Relaxed structures from a DFT study of an ordered monolayer of the phosphonic acid C18H39O3P (R-PO(OH)2 → RPO3* + H2, R = octadecyl) on bare Cu(100)

They can include metastable forms, forms that only their symmetry keeps from distorting, and reference structures, such as a clean host or a free molecule. Many lattices were held, and may come from another functional. Learned potentials proposed many of the starting structures, and made any amorphous part.

A slab (36 C, 24 Cu, 74 H, 6 O and 2 P atoms), relaxed in rev-vdW-DF2 with the first 12 atoms held:
142
Lattice="5.035 0 0 0 7.5525 0 0 0 48" pbc="T T F"
Cu 1.259 1.259 1
Cu 3.776 1.259 1
Cu 1.259 3.776 1
Cu 3.776 3.776 1
Cu 1.259 6.294 1
Cu 3.776 6.294 1
Cu 0 0 2.78
Cu 2.518 0 2.78
Cu 0 2.518 2.78
Cu 2.518 2.518 2.78
Cu 0 5.035 2.78
Cu 2.518 5.035 2.78
Cu 1.263 3.764 4.567
Cu 3.776 3.771 4.569
Cu 1.275 6.333 4.638
Cu 1.259 1.221 4.669
Cu 3.768 1.236 4.659
Cu 3.757 6.337 4.651
Cu 0.025 5.012 6.302
Cu 2.572 2.469 6.391
Cu 4.984 2.606 6.403
Cu 2.522 4.937 6.362
Cu 4.998 0.023 6.551
Cu 2.481 7.524 6.771
O 1.46 3.18 7.855
O 0.125 6.081 7.911
O 4.76 1.41 8.05
O 2.681 5.901 8.009
O 2.158 0.84 8.533
P 1.07 1.898 8.704
P 3.978 5.534 8.817
O 4.062 4.066 9.08
H 3.786 7.519 10.135
C 0.837 2.256 10.447
C 4.03 6.468 10.358
H 0.159 3.121 10.478
H 1.108 6.904 10.55
H 2.708 3.311 10.729
H 0.287 1.393 10.859
H 0.683 5.261 11.02
H 3.211 6.057 10.975
C 0.343 6.312 11.083
H 2.78 1.604 11.156
C 2.136 2.5 11.214
H 4.814 0.165 12.643
C 0.259 6.722 12.558
C 1.865 2.835 12.679
H 1.237 3.745 12.747
H 2.263 7.506 12.796
H 3.737 3.865 13.023
H 1.269 2.028 13.147
H 4.614 6.025 13.086
H 2.12 5.783 13.152
C 1.608 6.757 13.279
H 3.79 2.135 13.358
C 3.153 3.035 13.471
C 1.487 7.07 14.772
H 0.927 0.465 14.904
H 3.44 0.418 15.027
C 2.93 3.307 14.956
H 2.323 4.224 15.082
H 4.841 4.261 15.294
H 3.401 6.237 15.349
H 0.869 6.291 15.26
H 2.326 2.488 15.392
C 2.831 7.174 15.495
H 4.84 2.523 15.59
C 4.237 3.442 15.732
C 2.693 7.452 16.994
H 2.115 0.833 17.144
C 4.045 3.694 17.225
H 4.634 0.818 17.275
H 3.452 4.618 17.371
H 0.937 4.624 17.543
H 2.086 6.651 17.46
H 4.612 6.632 17.569
C 4.03 0.008 17.727
H 3.438 2.877 17.662
H 0.922 2.884 17.827
C 0.33 3.808 17.983
C 3.881 0.262 19.227
H 3.297 1.191 19.388
H 0.783 1.18 19.524
C 0.157 4.053 19.48
H 4.604 4.978 19.636
H 3.274 7.003 19.678
H 2.09 4.977 19.787
H 0.762 6.992 19.807
H 4.587 3.237 19.919
C 0.178 0.366 19.968
H 2.072 3.235 20.066
C 1.483 4.16 20.228
C 0.022 0.611 21.469
H 4.473 1.538 21.632
C 1.319 4.402 21.726
H 1.958 1.528 21.774
H 0.734 5.328 21.887
H 4.45 7.349 21.913
H 3.254 5.32 22.033
H 1.937 7.339 22.051
C 1.352 0.713 22.214
H 0.713 3.586 22.166
H 3.233 3.578 22.311
C 2.646 4.505 22.473
C 1.193 0.953 23.715
H 0.606 1.879 23.879
H 3.127 1.872 24.025
C 2.48 4.745 23.972
H 1.896 5.671 24.132
H 0.586 0.137 24.156
H 3.106 0.13 24.305
H 4.416 5.662 24.288
H 1.872 3.93 24.409
C 2.521 1.056 24.464
H 4.392 3.92 24.565
C 3.805 4.846 24.724
C 2.351 1.299 25.963
H 1.764 2.225 26.12
C 3.629 5.088 26.222
H 4.286 2.214 26.282
H 1.74 0.484 26.4
H 3.047 6.017 26.376
H 0.534 5.992 26.547
H 4.258 0.475 26.575
C 3.673 1.404 26.722
H 3.014 4.276 26.654
H 0.495 4.253 26.836
C 4.949 5.184 26.985
C 3.494 1.661 28.218
H 2.913 2.592 28.358
C 4.769 5.439 28.482
H 0.413 2.563 28.559
H 4.194 6.372 28.621
H 2.875 0.855 28.656
H 1.698 6.324 28.822
H 0.355 0.823 28.897
H 4.146 4.636 28.917
C 4.817 1.761 28.974
H 1.623 4.586 29.163
C 1.057 5.529 29.237
H 4.663 1.974 30.044
H 0.904 5.745 30.306

A slab (36 C, 24 Cu, 74 H, 6 O and 2 P atoms), relaxed in rev-vdW-DF2 with the first 12 atoms held:
142
Lattice="5.035 0 0 0 7.5525 0 0 0 48" pbc="T T F"
Cu 1.259 1.259 1
Cu 3.776 1.259 1
Cu 1.259 3.776 1
Cu 3.776 3.776 1
Cu 1.259 6.294 1
Cu 3.776 6.294 1
Cu 0 0 2.78
Cu 2.518 0 2.78
Cu 0 2.518 2.78
Cu 2.518 2.518 2.78
Cu 0 5.035 2.78
Cu 2.518 5.035 2.78
Cu 1.261 3.764 4.566
Cu 3.774 3.771 4.567
Cu 1.272 6.332 4.638
Cu 1.257 1.22 4.67
Cu 3.767 1.235 4.66
Cu 3.756 6.336 4.651
Cu 0.021 5.012 6.306
Cu 2.569 2.47 6.392
Cu 4.981 2.605 6.4
Cu 2.518 4.935 6.357
Cu 4.992 0.022 6.553
Cu 2.473 7.527 6.77
O 1.45 3.181 7.851
O 0.108 6.082 7.917
O 4.752 1.412 8.048
O 2.664 5.902 8.001
O 2.15 0.842 8.535
P 1.061 1.9 8.703
P 3.956 5.538 8.818
O 4.039 4.071 9.085
H 3.757 7.528 10.128
C 0.82 2.262 10.444
C 3.996 6.476 10.357
H 0.14 3.126 10.467
H 1.073 6.907 10.563
H 2.686 3.322 10.739
H 0.268 1.4 10.855
H 0.64 5.268 11.039
H 3.171 6.07 10.968
C 0.303 6.32 11.093
H 2.757 1.617 11.176
C 2.111 2.512 11.222
H 4.764 0.184 12.639
C 0.209 6.74 12.565
C 1.823 2.855 12.683
H 1.193 3.763 12.738
H 2.213 7.523 12.804
H 3.691 3.886 13.038
H 1.223 2.049 13.148
H 4.561 6.046 13.093
H 2.065 5.803 13.175
C 1.554 6.779 13.291
H 3.74 2.159 13.387
C 3.103 3.06 13.486
C 1.428 7.106 14.781
H 0.87 0.503 14.903
H 3.381 0.452 15.035
C 2.866 3.343 14.967
H 2.257 4.261 15.081
H 4.772 4.306 15.314
H 0.806 6.333 15.273
H 2.261 2.527 15.405
H 3.339 6.273 15.367
C 2.769 7.212 15.507
H 4.775 2.568 15.615
C 4.167 3.486 15.751
C 2.629 7.497 17.003
H 2.053 0.881 17.148
C 3.968 3.74 17.243
H 4.57 0.862 17.287
H 3.375 4.664 17.387
H 2.018 6.699 17.47
H 0.857 4.672 17.571
H 4.546 6.675 17.578
C 3.965 0.051 17.737
H 3.359 2.923 17.678
H 0.845 2.93 17.846
C 0.251 3.853 18.005
C 3.815 0.3 19.238
H 3.234 1.23 19.403
H 0.716 1.217 19.546
C 0.077 4.088 19.504
H 4.526 5.014 19.667
H 3.206 7.041 19.685
H 2.01 5.007 19.824
H 0.697 7.025 19.808
H 4.504 3.27 19.937
C 0.113 0.397 19.98
H 1.991 3.262 20.081
C 1.403 4.185 20.254
C 4.991 0.623 21.484
H 4.407 1.549 21.659
H 1.891 1.536 21.803
C 1.239 4.407 21.756
H 0.656 5.332 21.93
H 4.382 7.356 21.917
H 3.177 5.314 22.073
H 1.87 7.343 22.056
C 1.286 0.714 22.231
H 0.631 3.587 22.184
H 3.15 3.569 22.329
C 2.567 4.496 22.503
C 1.124 0.933 23.736
H 0.537 1.857 23.911
C 2.404 4.719 24.005
H 3.059 1.845 24.058
H 0.517 0.111 24.164
H 1.82 5.644 24.177
H 3.035 0.101 24.318
H 4.343 5.627 24.323
H 1.796 3.899 24.435
C 2.451 1.026 24.487
H 4.314 3.883 24.589
C 3.731 4.811 24.756
C 2.281 1.253 25.989
H 1.692 2.177 26.154
H 4.215 2.166 26.314
C 3.559 5.043 26.256
H 1.671 0.433 26.418
H 2.978 5.971 26.417
H 4.187 0.426 26.597
H 0.465 5.944 26.583
C 3.602 1.353 26.749
H 2.945 4.228 26.684
H 0.426 4.203 26.864
C 4.88 5.134 27.018
C 3.421 1.602 28.246
H 2.838 2.531 28.391
C 4.699 5.383 28.516
H 0.34 2.505 28.59
H 2.804 0.793 28.679
H 4.123 6.315 28.658
H 0.284 0.764 28.923
H 4.078 4.578 28.947
H 1.629 6.268 28.86
C 4.745 1.701 29.002
H 1.553 4.529 29.201
C 0.987 5.472 29.274
H 4.59 1.911 30.073
H 0.831 5.688 30.343

A slab (36 C, 24 Cu, 74 H, 6 O and 2 P atoms), relaxed in rev-vdW-DF2 with the first 12 atoms held:
142
Lattice="5.035 0 0 0 7.5525 0 0 0 48" pbc="T T F"
Cu 1.259 1.259 1
Cu 3.776 1.259 1
Cu 1.259 3.776 1
Cu 3.776 3.776 1
Cu 1.259 6.294 1
Cu 3.776 6.294 1
Cu 0 0 2.78
Cu 2.518 0 2.78
Cu 0 2.518 2.78
Cu 2.518 2.518 2.78
Cu 0 5.035 2.78
Cu 2.518 5.035 2.78
Cu 1.32 1.197 4.616
Cu 3.78 1.195 4.632
Cu 1.249 3.802 4.556
Cu 3.792 3.83 4.605
Cu 1.202 6.32 4.622
Cu 3.748 6.301 4.725
Cu 0.07 2.487 6.209
Cu 2.541 2.662 6.325
Cu 2.367 5.132 6.338
Cu 0.049 7.491 6.526
Cu 2.579 0.113 6.816
Cu 4.685 4.71 6.958
O 0.203 1.502 7.89
O 2.759 1.849 8.036
O 1.693 4.579 8.054
O 4.941 6.328 8.153
P 4.111 2.206 8.725
O 2.327 6.967 8.661
O 4.304 3.711 8.771
P 1.265 5.885 8.802
H 3.799 0.467 10.288
C 4.145 1.511 10.388
H 1.201 0.961 10.514
C 0.986 5.539 10.542
H 0.274 4.7 10.578
H 2.801 4.39 10.818
H 3.383 2.058 10.971
H 0.881 2.624 10.994
H 0.477 6.421 10.966
C 0.486 1.594 11.068
H 2.969 6.101 11.195
C 2.281 5.241 11.295
C 0.413 1.181 12.544
H 4.932 0.203 12.63
H 2.394 0.329 12.747
C 2.031 4.959 12.774
H 1.388 4.064 12.882
H 4.802 1.897 13.089
H 2.311 2.049 13.129
H 3.907 3.934 13.106
C 1.769 1.092 13.248
H 1.457 5.793 13.219
H 3.961 5.667 13.427
C 3.327 4.767 13.553
C 1.652 0.765 14.739
H 1.084 7.374 14.867
C 3.115 4.503 15.04
H 3.598 7.397 14.99
H 1.042 1.545 15.235
H 2.507 3.587 15.173
H 3.575 1.579 15.31
H 5.025 3.545 15.37
C 2.997 0.647 15.459
H 2.515 5.324 15.477
H 5.031 5.285 15.658
C 4.425 4.368 15.807
C 2.863 0.376 16.959
H 2.283 6.997 17.116
H 4.802 7.006 17.243
C 4.238 4.123 17.301
H 2.258 1.181 17.422
H 4.786 1.194 17.522
H 3.643 3.202 17.453
H 1.125 3.185 17.624
C 4.202 0.269 17.69
H 3.634 4.943 17.736
H 1.12 4.928 17.892
C 0.523 4.009 18.057
C 4.057 0.031 19.194
H 3.473 6.658 19.366
H 0.958 6.663 19.496
H 3.454 0.848 19.637
C 0.351 3.779 19.556
H 4.793 2.859 19.722
H 0.943 0.855 19.759
H 2.277 2.846 19.874
C 0.357 7.484 19.932
H 4.785 4.603 19.987
H 2.271 4.592 20.131
C 1.676 3.672 20.305
C 0.204 7.258 21.437
H 4.648 6.337 21.613
H 2.134 6.329 21.749
C 1.509 3.451 21.806
H 4.639 0.528 21.873
H 2.126 0.521 22.006
H 0.916 2.532 21.977
H 3.437 2.521 22.126
H 0.909 4.276 22.234
C 1.535 7.154 22.18
H 3.428 4.267 22.382
C 2.835 3.347 22.555
C 1.374 6.932 23.684
H 0.781 6.012 23.859
H 3.301 6.003 24.011
H 0.772 0.204 24.114
C 2.665 3.125 24.056
H 2.075 2.204 24.227
H 3.293 0.196 24.265
H 4.596 2.204 24.39
C 2.7 6.829 24.436
H 2.059 3.949 24.482
H 4.577 3.951 24.642
C 3.987 3.029 24.813
C 2.525 6.611 25.938
H 1.934 5.689 26.108
C 3.807 2.812 26.315
H 4.453 5.693 26.286
H 1.914 7.435 26.359
H 3.225 1.885 26.482
H 4.433 7.438 26.541
H 0.709 1.913 26.673
H 3.188 3.63 26.729
C 3.843 6.516 26.705
H 0.67 3.659 26.916
C 0.088 2.732 27.086
C 3.655 6.294 28.206
H 3.071 5.368 28.365
C 4.932 2.517 28.588
H 0.568 5.393 28.584
H 3.034 7.11 28.62
H 4.359 1.587 28.749
H 0.515 7.142 28.871
H 1.86 1.645 28.972
H 4.304 3.33 28.996
C 4.973 6.209 28.971
H 1.779 3.394 29.262
C 1.214 2.451 29.358
H 4.811 6.027 30.046
H 1.05 2.267 30.431

A slab (36 C, 28 Cu, 74 H, 6 O and 2 P atoms), relaxed in rev-vdW-DF2 with the first 14 atoms held:
146
Lattice="-7.5525 2.5175 0 -2.5175 -5.035 0 0 0 48" pbc="T T F"
Cu -3.776 -3.776 1
Cu -8.811 -1.259 1
Cu -6.294 -1.259 1
Cu -3.776 -1.259 1
Cu -1.259 -1.259 1
Cu -6.294 1.259 1
Cu -3.776 1.259 1
Cu -7.553 -2.517 2.78
Cu -5.035 -2.518 2.78
Cu -2.518 -2.518 2.78
Cu -7.553 0 2.78
Cu -5.035 0 2.78
Cu -2.518 0 2.78
Cu 0 0 2.78
Cu -3.771 -3.769 4.647
Cu -6.281 -1.252 4.612
Cu -1.277 -1.258 4.643
Cu -8.829 -1.243 4.634
Cu -6.305 1.25 4.612
Cu -3.763 1.241 4.615
Cu -3.764 -1.266 4.662
Cu -7.495 -2.553 6.343
Cu -7.549 0.001 6.443
Cu -7.567 2.474 6.416
Cu -5.053 -2.509 6.459
Cu -5.118 0.042 6.468
Cu -2.516 0.049 6.453
Cu -2.495 -2.521 6.599
O -3.939 -2.37 8.062
O -8.531 -0.153 8.126
O -7.289 -2.393 8.245
O -9.86 -2.32 8.274
O -2.736 -0.132 8.327
O -5.301 -0.247 8.399
P -8.548 -1.618 8.701
P -3.977 -0.951 8.757
H -4.099 -3.374 10.52
C -8.55 -1.586 10.498
C -3.815 -1.224 10.54
H -5.939 1.281 10.487
H -2.723 -1.234 10.718
H -1.667 -3.298 10.843
H -7.527 -1.329 10.821
H -7.544 1.932 10.79
H -5.549 -2.478 10.957
H -4.205 -0.321 11.044
C -6.476 2.079 11.034
C -4.452 -2.503 11.101
H -6.29 -0.232 12.479
C -6.242 1.929 12.533
C -4.109 -2.668 12.587
H -1.678 0.204 12.644
H -7.677 -3.002 12.746
H -3.008 -2.61 12.71
H -7.832 0.51 12.916
H -9.253 -2.28 13.08
C -6.738 0.589 13.073
H -3.187 0.993 13.116
C -4.603 -3.973 13.215
H -4.513 -1.808 13.158
H -6.545 -1.784 14.481
C -6.412 0.375 14.548
C -4.216 -4.113 14.69
H -1.769 -1.243 14.746
H -5.314 0.424 14.686
H -3.114 -4.034 14.787
H -8.034 -0.988 14.999
C -6.93 -0.951 15.1
H -6.825 1.211 15.144
H -3.27 -0.461 15.25
H -4.627 -3.257 15.261
C -2.167 -0.388 15.328
H -6.712 -3.341 16.503
C -6.541 -1.183 16.557
H -5.436 -1.16 16.645
H -1.869 -2.703 16.83
C -1.755 -0.54 16.795
H -0.651 -0.481 16.874
H -8.171 -2.516 17.06
C -7.065 -2.498 17.129
H -6.907 -0.34 17.176
H -3.343 -1.896 17.369
C -2.238 -1.846 17.429
H -2.142 0.319 17.378
H -4.315 0.149 18.547
C -6.641 -2.729 18.578
H -5.534 -2.72 18.638
C -1.803 -2.023 18.885
H -9.495 -1.668 18.899
H -8.25 0.535 18.947
H -5.758 0.994 19.115
H -6.981 -1.878 19.2
C -4.651 1.001 19.17
H -3.403 -3.366 19.46
C -2.296 -3.331 19.51
H -2.168 -1.167 19.486
H -4.405 -1.377 20.599
C -4.211 0.78 20.615
H -3.103 0.788 20.663
C -1.85 -3.526 20.959
H -8.295 -0.987 21.009
H -7.059 1.867 20.967
H -7.06 -3.4 21.236
H -5.841 -0.527 21.18
C -4.733 -0.521 21.221
H -0.948 0.19 21.544
H -2.193 -2.667 21.569
C -9.91 -2.31 21.583
H -4.486 -2.892 22.668
C -4.277 -0.736 22.663
H -3.169 -0.735 22.698
C -9.453 -2.513 23.028
H -7.129 0.364 23.041
H -8.345 -2.503 23.067
H -5.908 -2.027 23.258
C -4.8 -2.029 23.286
H -4.595 0.126 23.282
H -2.229 -4.168 23.642
H -1.006 -1.298 23.626
C -7.45 1.226 23.657
C -4.329 -2.234 24.725
H -3.221 -2.243 24.746
H -2.04 0.647 24.752
H -7.196 -1.129 25.131
C -6.984 1.027 25.099
H -5.875 1.026 25.127
H -5.965 -3.505 25.349
H -4.632 -1.363 25.338
C -4.857 -3.516 25.367
H -8.613 -0.256 25.719
C -7.505 -0.258 25.741
H -7.298 1.896 25.709
C -4.375 -3.722 26.803
H -3.269 -3.739 26.812
H -2.108 -0.856 26.845
H -7.31 -2.619 27.234
C -7.03 -0.454 27.182
H -5.924 -0.477 27.197
H -4.669 -2.85 27.417
C -2.398 0.03 27.435
H -3.501 0.047 27.48
C -7.58 -1.728 27.825
H -7.324 0.425 27.785
H -8.68 -1.697 27.886
H -2.024 -0.111 28.461
H -7.191 -1.871 28.845

A slab (36 C, 28 Cu, 74 H, 6 O and 2 P atoms), relaxed in rev-vdW-DF2 with the first 14 atoms held:
146
Lattice="-7.5525 2.5175 0 -2.5175 -5.035 0 0 0 48" pbc="T T F"
Cu -3.776 -3.776 1
Cu -8.811 -1.259 1
Cu -6.294 -1.259 1
Cu -3.776 -1.259 1
Cu -1.259 -1.259 1
Cu -6.294 1.259 1
Cu -3.776 1.259 1
Cu -7.553 -2.517 2.78
Cu -5.035 -2.518 2.78
Cu -2.518 -2.518 2.78
Cu -7.553 0 2.78
Cu -5.035 0 2.78
Cu -2.518 0 2.78
Cu 0 0 2.78
Cu -3.779 -3.807 4.632
Cu -8.809 -1.275 4.624
Cu -3.8 -1.291 4.632
Cu -1.252 -1.243 4.589
Cu -6.257 1.312 4.624
Cu -6.296 -3.762 4.662
Cu -6.296 -1.271 4.658
Cu -7.518 0.187 6.296
Cu -2.537 -2.619 6.359
Cu -2.421 -0.09 6.38
Cu -5.051 -2.53 6.492
Cu -5.046 0.005 6.46
Cu -7.723 -2.421 6.58
Cu -0.138 0.008 7.352
O -3.622 -0.242 7.937
O -7.332 -0.754 8.01
O -2.314 -3.155 8.221
O -5.296 1.559 8.322
O -5.287 -2.897 8.371
P -3.862 1.112 8.723
O -0.836 -1.101 8.823
P -8.508 -0.116 8.821
H -8.792 -1.794 10.454
C -8.486 -0.733 10.51
H -1.681 0.183 10.46
C -3.778 0.742 10.492
H -6.373 -1.152 10.636
H -4.212 -0.267 10.605
H -4.495 -3.203 11.017
H -4.452 1.444 11.014
C -4.876 -4.24 11.08
H -1.729 -2.709 11.055
C -7.131 -0.579 11.202
H -6.811 0.479 11.159
C -2.326 0.301 12.529
H -2.715 -0.737 12.567
H -0.24 -0.28 12.554
H -7.567 -2.085 12.697
C -7.174 -1.05 12.655
H -5.093 -1.618 12.767
H -3.053 -3.669 13.13
H -3.022 0.903 13.148
C -3.451 -4.703 13.164
H -7.899 -0.432 13.221
C -5.812 -1.001 13.341
H -5.416 0.034 13.305
H -1.328 -1.2 14.645
C -0.922 -0.169 14.612
H -6.395 1.745 14.673
H -6.261 -2.508 14.827
C -5.843 -1.482 14.79
H -3.771 -2.095 14.859
H -9.2 -1.64 15.234
H -1.62 0.446 15.215
C -9.61 -2.669 15.268
H -6.542 -0.851 15.374
H -4.052 -0.444 15.419
C -4.468 -1.47 15.453
C -7.102 1.872 16.717
H -7.519 0.846 16.752
H -5.027 1.254 16.781
H -4.901 -2.992 16.93
H -2.409 -2.581 16.945
C -4.482 -1.966 16.897
H -7.822 -2.13 17.346
H -0.243 -0.021 17.313
C -5.722 1.878 17.378
C -3.101 -1.959 17.548
H -5.174 -1.34 17.495
H -2.685 -0.932 17.517
C -5.732 1.38 18.824
H -6.15 0.355 18.857
H -3.658 0.761 18.881
H -3.525 -3.488 19.02
C -3.107 -2.462 18.99
H -8.587 -0.563 19.036
H -6.424 2.005 19.423
H -6.45 -2.626 19.453
C -4.351 1.383 19.481
C -1.725 -2.458 19.639
H -3.798 -1.84 19.593
H -1.308 -1.432 19.609
C -4.36 0.879 20.926
H -4.778 -0.146 20.954
H -2.286 0.258 20.981
H -2.154 -3.986 21.111
C -1.735 -2.961 21.082
H -7.214 -1.063 21.137
H -5.051 1.502 21.527
H -5.077 -3.13 21.558
C -2.979 0.879 21.583
H -2.427 -2.337 21.682
C -7.908 -0.442 21.738
H -7.49 0.584 21.712
H -3.408 -0.655 23.05
C -2.991 0.372 23.025
H -0.916 -0.246 23.089
H -8.344 -1.974 23.204
H -5.851 -1.566 23.247
C -7.925 -0.948 23.179
H -3.686 0.991 23.626
H -3.714 -3.635 23.665
C -1.613 0.374 23.688
C -6.55 -0.948 23.845
H -8.621 -0.326 23.777
H -6.133 0.079 23.825
C -1.633 -0.134 25.13
H -2.041 -1.164 25.151
H -7.105 1.785 25.215
H -6.983 -2.488 25.302
C -6.575 -1.458 25.285
H -4.495 -2.052 25.37
H -2.339 0.479 25.723
H -2.372 -4.123 25.782
C -0.262 -0.118 25.805
H -7.284 -0.845 25.876
H -4.801 -0.411 25.945
C -5.206 -1.442 25.962
C -7.84 1.897 27.249
H -8.229 0.861 27.266
H -5.622 -2.987 27.416
C -5.23 -1.953 27.404
H -5.734 1.334 27.375
H -3.121 -2.504 27.499
H -1.01 -0.018 27.83
C -6.47 1.945 27.925
H -8.598 -2.058 27.957
H -5.947 -1.35 27.992
C -3.855 -1.912 28.071
H -3.472 -0.879 28.125
H -6.514 1.57 28.959
H -3.885 -2.315 29.096

A slab (36 C, 28 Cu, 74 H, 6 O and 2 P atoms), relaxed in rev-vdW-DF2 with the first 14 atoms held:
146
Lattice="-7.5525 2.5175 0 -2.5175 -5.035 0 0 0 48" pbc="T T F"
Cu -3.776 -3.776 1
Cu -8.811 -1.259 1
Cu -6.294 -1.259 1
Cu -3.776 -1.259 1
Cu -1.259 -1.259 1
Cu -6.294 1.259 1
Cu -3.776 1.259 1
Cu -7.553 -2.517 2.78
Cu -5.035 -2.518 2.78
Cu -2.518 -2.518 2.78
Cu -7.553 0 2.78
Cu -5.035 0 2.78
Cu -2.518 0 2.78
Cu 0 0 2.78
Cu -3.79 -3.829 4.624
Cu -8.814 -1.285 4.618
Cu -6.281 -1.271 4.637
Cu -3.796 -1.238 4.616
Cu -1.25 -1.228 4.636
Cu -6.278 1.291 4.616
Cu -3.777 1.259 4.66
Cu -2.59 -2.556 6.273
Cu -7.48 0.021 6.312
Cu -5.039 -2.504 6.453
Cu -7.582 -2.427 6.519
Cu -5.03 -0.055 6.475
Cu -2.502 -0.098 6.549
Cu -0.025 -0.021 6.699
O -4.889 1.214 7.93
O -4.884 -3.774 8.004
O -8.987 -1.424 7.992
O -2.675 -1.731 8.13
O -7.687 0.794 8.122
P -1.404 -2.494 8.609
P -6.18 -3.469 8.891
O -6.197 -2.048 9.36
H -4.02 -0.624 9.75
C -3.794 0.349 10.217
C -1.343 -2.665 10.393
H -2.645 -4.389 10.487
H -7.96 -0.705 10.588
H -3.487 -2.84 10.688
H -2.813 0.278 10.717
H -5.831 0.941 10.66
H -1.237 -1.652 10.823
C -2.568 -3.392 10.962
C -4.896 0.734 11.214
H -7.135 -3.363 11.73
H -5.524 -1.268 11.694
C -5.146 -0.379 12.234
C -2.492 -3.541 12.483
H -1.367 -0.157 12.63
H -4.184 -0.674 12.7
H -4.632 -3.593 12.787
H -9.15 -1.62 12.752
H -2.348 -2.542 12.94
H -7.071 0.383 12.878
C -3.743 -4.188 13.077
C -6.127 0.025 13.335
H -6.892 -1.954 13.755
H -5.714 0.888 13.896
C -6.436 -1.11 14.311
C -3.708 -4.324 14.599
H -5.487 -1.5 14.731
H -2.628 -0.901 14.714
H -0.319 0.095 14.895
H -3.337 0.714 14.868
H -8.301 -0.281 15.04
H -3.547 -3.325 15.051
C -2.468 0.097 15.171
C -7.362 -0.699 15.456
H -8.175 -2.666 15.835
H -6.889 0.124 16.029
C -7.697 -1.847 16.408
C -2.457 -0.047 16.692
H -6.758 -2.27 16.818
H -3.912 -1.646 16.78
H -4.607 -0.026 16.945
H -1.595 -0.673 16.996
H -4.809 -4.088 17.153
H -1.989 -3.509 17.152
C -3.745 -0.655 17.248
C -8.613 -1.437 17.561
H -6.952 1.643 17.902
H -8.123 -0.636 18.149
C -8.974 -2.594 18.491
C -3.742 -0.811 18.767
H -8.046 -3.044 18.895
H -5.206 -2.402 18.851
H -5.892 -0.778 19.02
H -2.885 -1.444 19.069
H -3.256 -4.243 19.242
H -3.57 0.179 19.236
C -5.034 -1.412 19.32
C -9.885 -2.184 19.647
H -8.24 0.9 19.972
H -9.385 -1.394 20.242
C -7.742 1.69 20.568
C -5.029 -1.572 20.84
H -6.487 -3.168 20.927
H -6.82 1.231 20.975
H -4.17 -2.203 21.139
H -7.179 -1.547 21.093
H -4.858 -0.582 21.309
H -2.024 0.046 21.315
C -6.318 -2.177 21.394
C -1.104 -0.417 21.722
H -1.985 -2.365 22.042
H -3.122 -4.664 22.321
C -1.485 -1.578 22.64
C -6.312 -2.333 22.915
H -8.116 0.477 23.047
H -5.255 1.109 23.007
H -5.452 -2.964 23.215
H -8.461 -2.304 23.174
H -6.14 -1.341 23.381
H -3.323 -0.712 23.39
C -7.601 -2.935 23.473
C -2.398 -1.168 23.795
H -3.258 -3.124 24.125
H -1.9 -0.376 24.388
C -2.763 -2.329 24.718
C -7.589 -3.088 24.993
H -1.835 -2.781 25.119
H -6.536 0.357 25.1
H -4.213 1.314 25.291
H -7.219 1.981 25.258
H -7.412 -2.096 25.456
H -4.617 -1.507 25.477
C -6.36 1.351 25.559
C -3.675 -1.93 25.878
H -4.479 -3.902 26.235
H -3.198 -1.115 26.459
C -4.002 -3.091 26.818
C -6.347 1.205 27.081
H -3.059 -3.513 27.214
H -7.851 -0.371 27.211
H -0.954 -1.244 27.381
H -5.496 0.563 27.378
H -8.674 -2.841 27.539
H -5.871 -2.285 27.603
C -7.649 0.627 27.635
C -4.914 -2.687 27.976
H -5.143 -3.542 28.632
H -4.443 -1.905 28.594
H -7.617 0.524 28.731

A slab (18 C, 16 Cu, 37 H, 3 O and 1 P atoms), relaxed in rev-vdW-DF2 with the first 8 atoms held:
75
Lattice="2.5175 5.035 0 -5.035 0 0 0 0 48" pbc="T T F"
Cu -3.776 1.259 1
Cu -1.259 1.259 1
Cu -1.259 3.776 1
Cu 1.259 3.776 1
Cu -2.518 0 2.78
Cu 0 0 2.78
Cu -2.518 2.518 2.78
Cu 0 2.518 2.78
Cu -3.785 1.26 4.627
Cu -1.24 1.259 4.633
Cu -1.26 3.768 4.639
Cu 1.254 3.777 4.638
Cu -2.504 2.529 6.439
Cu 0.007 5.017 6.431
Cu -0.02 2.573 6.479
Cu 2.488 4.976 6.453
O -2.565 1.248 7.953
O 0.317 2.538 8.4
O -2.209 4.987 8.362
P -3.955 1.237 8.733
H -1.743 2.421 10.158
C -3.495 1.18 10.469
H -2.995 0.202 10.596
C -2.561 2.321 10.895
H -3.108 3.283 10.869
H -4.42 1.155 11.073
H -0.225 3.304 12.011
H -1.443 1.097 12.278
C -1.979 2.068 12.286
C -1.025 3.161 12.764
H -1.564 4.128 12.818
H -2.799 1.947 13.021
H 1.361 4.091 13.858
H 0.145 1.885 14.059
C -0.394 2.852 14.121
C 0.565 3.934 14.612
H 0.027 4.901 14.685
H -1.193 2.7 14.873
H -2.082 4.858 15.708
H -3.288 2.643 15.884
C 1.204 3.607 15.961
H -0.902 0.616 16.545
C 2.16 4.688 16.462
H 0.408 3.442 16.714
H -3.004 0.574 17.563
H -1.685 3.392 17.722
C -2.232 4.352 17.807
C -3.799 0.4 18.314
H -4.346 1.361 18.399
H 2.009 4.178 18.559
H -1.405 1.309 19.424
H -0.098 4.135 19.576
C -3.16 0.062 19.66
C -2.207 1.142 20.171
H -2.749 2.106 20.248
H -1.438 4.925 20.411
H 0.179 2.052 21.308
H 1.482 4.877 21.446
C -1.58 0.805 21.523
C -0.633 1.886 22.043
H -1.177 2.849 22.112
H -2.384 0.635 22.265
H -3.3 2.798 23.224
H -4.512 0.591 23.337
C -0.026 1.551 23.406
C 0.908 2.635 23.942
H 0.362 3.598 23.992
H -0.842 1.377 24.134
H -1.776 3.58 25.158
H -2.999 1.353 25.268
C -3.546 2.314 25.32
C -2.621 3.411 25.846
H 1.874 4.368 25.944
H 0.659 2.152 26.033
H -2.205 3.158 26.833
